Relaxed structures from a DFT study of gaseous TiI; name: titanium monoiodide

They can include metastable forms and fragments. An ion may have rearranged or come apart. Learned potentials proposed many of the starting structures.

The neutral form of TiI (1 I and 1 Ti atoms, quartet), relaxed in ωB97X-D3(BJ):
2
pbc="F F F"
Ti 0.844 0.978 0.153
I -0.844 -0.978 -0.153

The cation of TiI (1 I and 1 Ti atoms, charge +1, triplet), relaxed in ωB97X-D3(BJ):
2
pbc="F F F"
Ti 0.815 0.923 0.107
I -0.815 -0.923 -0.107

The anion of TiI (1 I and 1 Ti atoms, charge -1, triplet), relaxed in ωB97X-D3(BJ):
2
pbc="F F F"
Ti 0.881 1.04 0.168
I -0.881 -1.04 -0.168
